Relaxed crystal structures

HfTa2B2C (Cmmm), relaxed in r2SCAN:
{"group": "Cmmm", "cell": {"a": 3.209, "b": 13.394, "c": 3.3}, "sites": [["Hf", "2a", 0, 0, 0], ["C", "2c", 0.5, 0, 0.5], ["Ta", "4j", 0, 0.3431, 0.5], ["B", "4i", 0, 0.2064, 0]]}
